Relaxed structures: F-43m GaAs(100) on Cmcm AgCuS(110)

4 cells of GaAs(100) on 2 of AgCuS(110), with [01-1] along [1-10]; the film is strained by +1.5% and −2.6% in the plane and +0.5% along its normal. The learned potential PET-MAD placed the film on the substrate, for up to three pairs of terminations. DFT then relaxed up to 6 Å on each side of the interface, with the rest of the substrate held and the rest of the film rigid, and the same atoms of each slab alone.

The interface (28 Ag, 32 As, 28 Cu, 32 Ga and 28 S atoms), relaxed in r2SCAN+rVV10:
148
Lattice="7.7853 0 0 0 8.1124 0 0 0 60.48" pbc="T T F"
Cu 1.035 6.071 7.882
Cu 4.927 6.071 7.882
S 2.981 6.085 8.594
S 6.873 6.085 8.594
Ag 0.075 0.081 9.38
Ag 3.968 0.081 9.38
Ag 0.077 3.973 9.383
Ag 3.969 3.973 9.383
S 1.405 2.026 9.92
S 5.298 2.026 9.92
Cu 2.826 6.08 10.878
Cu 6.718 6.08 10.878
Cu 3.361 2.025 11.133
Cu 7.254 2.025 11.133
S 0.901 6.085 11.996
S 4.794 6.085 11.996
Ag 2.067 0.04 12.639
Ag 5.96 0.04 12.639
Ag 2.072 4.019 12.642
Ag 5.964 4.019 12.642
S 3.329 2.028 13.37
S 7.221 2.028 13.37
Cu 0.922 6.084 14.24
Cu 4.814 6.084 14.24
Cu 1.398 2.028 14.519
Cu 5.291 2.028 14.519
S 2.884 6.084 15.389
S 6.777 6.084 15.389
Ag 0.166 0 16.077
Ag 4.059 0 16.077
Ag 0.166 4.056 16.077
Ag 4.059 4.056 16.077
S 1.341 2.028 16.765
S 5.233 2.028 16.765
Cu 2.826 6.084 17.635
Cu 6.719 6.084 17.635
Cu 3.303 2.028 17.914
Cu 7.196 2.028 17.914
S 0.896 6.084 18.784
S 4.789 6.084 18.784
Ag 2.071 0 19.472
Ag 5.963 0 19.472
Ag 2.071 4.056 19.472
Ag 5.963 4.056 19.472
S 3.245 2.028 20.16
S 7.138 2.028 20.16
Cu 0.839 6.084 21.03
Cu 4.731 6.084 21.03
Cu 1.315 2.028 21.309
Cu 5.208 2.028 21.309
S 2.801 6.084 22.179
S 6.694 6.084 22.179
Ag 0.083 0 22.867
Ag 3.976 0 22.867
Ag 0.083 4.056 22.867
Ag 3.976 4.056 22.867
S 1.258 2.028 23.555
S 5.15 2.028 23.555
Cu 2.744 6.084 24.425
Cu 6.636 6.084 24.425
Cu 3.22 2.028 24.704
Cu 7.113 2.028 24.704
S 0.813 6.084 25.574
S 4.706 6.084 25.574
Ag 5.883 0.051 26.18
Ag 1.995 4.008 26.175
Ag 6.184 4.295 26.576
Ag 2.283 7.887 26.557
S 3.401 1.99 26.871
S 7.292 2.073 26.87
Cu 0.748 5.939 27.902
Cu 4.643 6.24 27.902
Cu 1.446 1.964 27.95
Cu 5.34 2.099 27.952
Ag 7.296 0.109 28.71
Ag 3.4 3.963 28.702
S 6.543 5.718 29.068
S 2.651 6.466 29.062
S 1.559 1.721 30.125
S 5.46 2.34 30.126
Ag 2.155 4.941 30.998
Ag 6.05 7.25 31.002
Cu 7.301 1.619 31.141
Cu 3.403 2.472 31.099
Ga 6.145 4.326 31.209
Ga 2.253 7.855 31.208
As 0.337 4.108 32.532
As 4.227 8.069 32.534
As 4.132 4.26 32.567
As 0.242 7.91 32.569
Ga 0.244 1.974 33.86
Ga 4.138 2.087 33.859
Ga 0.078 5.986 34.068
Ga 3.97 6.186 34.063
As 2.183 2.042 35.344
As 6.075 2.02 35.346
As 2.046 6.082 35.486
As 5.936 6.091 35.485
Ga 2.131 0.031 36.799
Ga 6.028 0.027 36.808
Ga 2.135 4.034 36.808
Ga 6.024 4.03 36.8
As 0.186 0.002 38.26
As 4.079 0.002 38.26
As 0.186 4.059 38.26
As 4.079 4.059 38.26
Ga 0.186 2.031 39.651
Ga 4.079 2.031 39.651
Ga 0.186 6.087 39.651
Ga 4.079 6.087 39.651
As 2.132 2.03 41.1
As 6.025 2.03 41.1
As 2.132 6.087 41.1
As 6.025 6.087 41.1
Ga 2.133 0.002 42.491
Ga 6.025 0.002 42.491
Ga 2.133 4.059 42.491
Ga 6.025 4.059 42.491
As 0.186 0.002 43.94
As 4.079 0.002 43.94
As 0.186 4.059 43.94
As 4.079 4.059 43.94
Ga 0.186 2.031 45.331
Ga 4.079 2.031 45.331
Ga 0.186 6.087 45.331
Ga 4.079 6.087 45.331
As 2.132 2.03 46.78
As 6.025 2.03 46.78
As 2.132 6.087 46.78
As 6.025 6.087 46.78
Ga 2.133 0.002 48.171
Ga 6.025 0.002 48.171
Ga 2.133 4.059 48.171
Ga 6.025 4.059 48.171
As 0.186 -0.001 49.614
As 0.187 4.054 49.615
As 4.079 4.056 49.614
As 4.079 8.11 49.615
Ga 0.18 2.027 51.041
Ga 4.076 2.028 51.038
Ga 0.184 6.084 51.038
Ga 4.073 6.083 51.041
As 2.13 1.76 52.579
As 6.02 2.291 52.585
Ga 2.13 4.053 52.648
As 6.022 5.816 52.579
As 2.127 6.347 52.585
Ga 6.023 8.11 52.648

The strained slab of F-43m GaAs(100) alone (32 As and 32 Ga atoms), relaxed in r2SCAN+rVV10:
64
Lattice="7.7853 0 0 0 8.1124 0 0 0 33.6" pbc="T T F"
Ga 6.044 4.053 6.59
Ga 2.151 8.108 6.586
As 0.551 4.053 6.749
As 3.752 4.053 6.75
As 4.443 8.109 6.747
As 7.644 8.109 6.747
Ga 0.204 2.024 8.25
Ga 4.097 2.024 8.25
Ga 0.204 6.082 8.25
Ga 4.097 6.082 8.25
As 2.151 2.017 9.724
As 6.043 2.034 9.724
As 2.151 6.09 9.724
As 6.043 6.073 9.724
Ga 2.151 4.053 11.105
Ga 6.044 4.053 11.116
Ga 2.151 8.11 11.116
Ga 6.044 8.11 11.105
As 0.205 4.053 12.565
As 4.097 4.053 12.565
As 0.205 8.109 12.565
As 4.097 8.109 12.565
Ga 0.205 2.025 13.956
Ga 4.097 2.025 13.956
Ga 0.205 6.081 13.956
Ga 4.097 6.081 13.956
As 2.151 2.025 15.405
As 6.044 2.025 15.405
As 2.151 6.081 15.405
As 6.044 6.081 15.405
Ga 2.151 4.053 16.796
Ga 6.044 4.053 16.796
Ga 2.151 8.109 16.796
Ga 6.044 8.109 16.796
As 0.205 4.053 18.245
As 4.097 4.053 18.245
As 0.205 8.109 18.245
As 4.097 8.109 18.245
Ga 0.205 2.025 19.636
Ga 4.097 2.025 19.636
Ga 0.205 6.081 19.636
Ga 4.097 6.081 19.636
As 2.151 2.025 21.086
As 6.044 2.025 21.086
As 2.151 6.081 21.086
As 6.044 6.081 21.086
Ga 2.151 4.053 22.476
Ga 6.044 4.053 22.476
Ga 2.151 8.109 22.476
Ga 6.044 8.109 22.476
As 0.205 4.049 23.92
As 4.097 4.05 23.919
As 0.204 8.106 23.919
As 4.098 8.105 23.92
Ga 0.199 2.021 25.346
Ga 4.095 2.022 25.343
Ga 0.202 6.078 25.343
Ga 4.091 6.077 25.346
As 2.148 1.754 26.884
As 6.038 2.285 26.89
As 6.041 5.811 26.884
As 2.146 6.342 26.89
Ga 2.149 4.048 26.953
Ga 6.041 8.104 26.953

The interface (28 Ag, 32 As, 28 Cu, 32 Ga and 28 S atoms), relaxed in r2SCAN+rVV10:
148
Lattice="7.7853 0 0 0 8.1124 0 0 0 60.48" pbc="T T F"
Cu 1.035 6.071 6.587
Cu 4.927 6.071 6.587
S 2.981 6.085 7.299
S 6.873 6.085 7.299
Ag 0.075 0.081 8.085
Ag 3.968 0.081 8.085
Ag 0.077 3.973 8.088
Ag 3.969 3.973 8.088
S 1.405 2.026 8.625
S 5.298 2.026 8.625
Cu 2.826 6.08 9.583
Cu 6.718 6.08 9.583
Cu 3.361 2.025 9.838
Cu 7.254 2.025 9.838
S 0.901 6.085 10.701
S 4.794 6.085 10.701
Ag 2.067 0.04 11.344
Ag 5.96 0.04 11.344
Ag 2.072 4.019 11.347
Ag 5.964 4.019 11.347
S 3.329 2.028 12.075
S 7.221 2.028 12.075
Cu 0.922 6.084 12.945
Cu 4.814 6.084 12.945
Cu 1.398 2.028 13.224
Cu 5.291 2.028 13.224
S 2.884 6.084 14.094
S 6.777 6.084 14.094
Ag 0.166 0 14.782
Ag 4.059 0 14.782
Ag 0.166 4.056 14.782
Ag 4.059 4.056 14.782
S 1.341 2.028 15.47
S 5.233 2.028 15.47
Cu 2.826 6.084 16.34
Cu 6.719 6.084 16.34
Cu 3.303 2.028 16.619
Cu 7.196 2.028 16.619
S 0.896 6.084 17.489
S 4.789 6.084 17.489
Ag 2.071 0 18.177
Ag 5.963 0 18.177
Ag 2.071 4.056 18.177
Ag 5.963 4.056 18.177
S 3.245 2.028 18.865
S 7.138 2.028 18.865
Cu 0.839 6.084 19.735
Cu 4.731 6.084 19.735
Cu 1.315 2.028 20.014
Cu 5.208 2.028 20.014
S 2.801 6.084 20.884
S 6.694 6.084 20.884
Ag 0.083 0 21.572
Ag 3.976 0 21.572
Ag 0.083 4.056 21.572
Ag 3.976 4.056 21.572
S 1.258 2.028 22.26
S 5.15 2.028 22.26
Cu 2.744 6.084 23.13
Cu 6.636 6.084 23.13
Cu 3.22 2.028 23.409
Cu 7.113 2.028 23.409
S 0.813 6.084 24.279
S 4.706 6.084 24.279
Ag 6.026 4.086 24.974
Ag 2.138 8.084 24.97
Ag 2.025 4.122 25.065
Ag 5.915 8.051 25.058
S 7.095 1.96 25.659
S 3.207 2.099 25.658
Cu 4.636 5.982 26.559
Cu 0.746 6.202 26.562
Cu 1.277 1.949 26.765
Cu 5.169 2.111 26.777
S 6.627 5.608 27.475
S 2.738 6.597 27.469
Ag 0.058 3.809 28.512
Ag 3.922 0.277 28.56
Ag 3.466 4.702 28.772
Ag 7.359 7.512 28.762
S 0.988 1.487 28.943
S 4.875 2.608 28.944
Cu 6.734 1.734 29.848
Cu 2.838 2.376 29.858
As 1.606 4.374 30.727
As 5.512 7.837 30.723
Ga 6.102 1.648 32.191
Ga 2.208 2.46 32.199
Ga 2.414 5.801 32.395
Ga 6.307 6.415 32.4
As 0.288 2 33.626
As 4.185 2.104 33.625
As 4.336 6.056 33.787
As 0.446 6.161 33.787
Ga 4.187 0.067 35.059
Ga 0.294 4.038 35.059
Ga 0.344 0.075 35.161
Ga 4.238 4.029 35.16
As 6.138 0.041 36.55
As 2.246 4.062 36.55
As 2.293 0.034 36.59
As 6.186 4.071 36.59
Ga 2.277 2.052 37.962
Ga 6.17 2.052 37.962
Ga 2.277 6.108 37.962
Ga 6.17 6.108 37.962
As 0.331 2.052 39.411
As 4.223 2.052 39.411
As 0.331 6.108 39.411
As 4.223 6.108 39.411
Ga 0.331 0.024 40.802
Ga 4.223 0.024 40.802
Ga 0.331 4.08 40.802
Ga 4.223 4.08 40.802
As 2.277 0.024 42.251
As 6.17 0.024 42.251
As 2.277 4.08 42.251
As 6.17 4.08 42.251
Ga 2.277 2.052 43.642
Ga 6.17 2.052 43.642
Ga 2.277 6.108 43.642
Ga 6.17 6.108 43.642
As 0.331 2.052 45.091
As 4.223 2.052 45.091
As 0.331 6.108 45.091
As 4.223 6.108 45.091
Ga 0.331 0.024 46.482
Ga 4.223 0.024 46.482
Ga 0.331 4.08 46.482
Ga 4.223 4.08 46.482
As 2.277 0.024 47.931
As 6.17 0.024 47.931
As 2.277 4.08 47.931
As 6.17 4.08 47.931
Ga 6.169 2.033 49.323
Ga 2.276 2.072 49.322
Ga 2.276 6.089 49.323
Ga 6.169 6.128 49.322
As 0.331 2.049 50.793
As 4.222 2.052 50.793
As 0.329 6.108 50.793
As 4.223 6.105 50.793
Ga 0.796 0.021 52.11
Ga 3.753 0.022 52.102
Ga 4.689 4.077 52.11
Ga 7.646 4.078 52.102
As 2.279 0.003 53.912
As 6.171 4.059 53.912

The strained slab of F-43m GaAs(100) alone (32 As and 32 Ga atoms), relaxed in r2SCAN+rVV10:
64
Lattice="7.7853 0 0 0 8.1124 0 0 0 38.4" pbc="T T F"
As 6.028 0.025 7.507
As 2.135 4.082 7.507
Ga 6.102 1.512 9.289
Ga 2.208 2.594 9.287
Ga 2.209 5.568 9.289
Ga 6.101 6.65 9.287
As 0.263 2.045 10.662
As 4.155 2.06 10.661
As 0.262 6.116 10.661
As 4.156 6.101 10.662
Ga 0.283 0.024 12.079
Ga 4.128 0.025 12.065
Ga 0.235 4.081 12.065
Ga 4.175 4.08 12.079
As 2.209 0.023 13.541
As 6.095 0.023 13.518
As 2.203 4.08 13.518
As 6.102 4.079 13.541
Ga 2.207 2.051 14.917
Ga 6.1 2.051 14.917
Ga 2.207 6.107 14.917
Ga 6.1 6.107 14.917
As 0.261 2.051 16.366
As 4.153 2.051 16.366
As 0.261 6.107 16.366
As 4.153 6.107 16.366
Ga 0.261 0.023 17.757
Ga 4.154 0.023 17.757
Ga 0.261 4.079 17.757
Ga 4.154 4.079 17.757
As 2.207 0.023 19.206
As 6.1 0.023 19.206
As 2.207 4.079 19.206
As 6.1 4.079 19.206
Ga 2.207 2.051 20.597
Ga 6.1 2.051 20.597
Ga 2.207 6.107 20.597
Ga 6.1 6.107 20.597
As 0.261 2.051 22.046
As 4.153 2.051 22.046
As 0.261 6.107 22.046
As 4.153 6.107 22.046
Ga 0.261 0.023 23.437
Ga 4.154 0.023 23.437
Ga 0.261 4.079 23.437
Ga 4.154 4.079 23.437
As 2.207 0.023 24.886
As 6.1 0.023 24.886
As 2.207 4.079 24.886
As 6.1 4.079 24.886
Ga 6.099 2.032 26.279
Ga 2.206 2.071 26.278
Ga 2.206 6.088 26.279
Ga 6.099 6.127 26.278
As 0.261 2.048 27.749
As 4.152 2.05 27.749
As 0.259 6.107 27.749
As 4.153 6.104 27.749
Ga 0.727 0.02 29.065
Ga 3.683 0.021 29.058
Ga 4.619 4.076 29.065
Ga 7.576 4.077 29.058
As 2.209 0.002 30.867
As 6.101 4.058 30.867
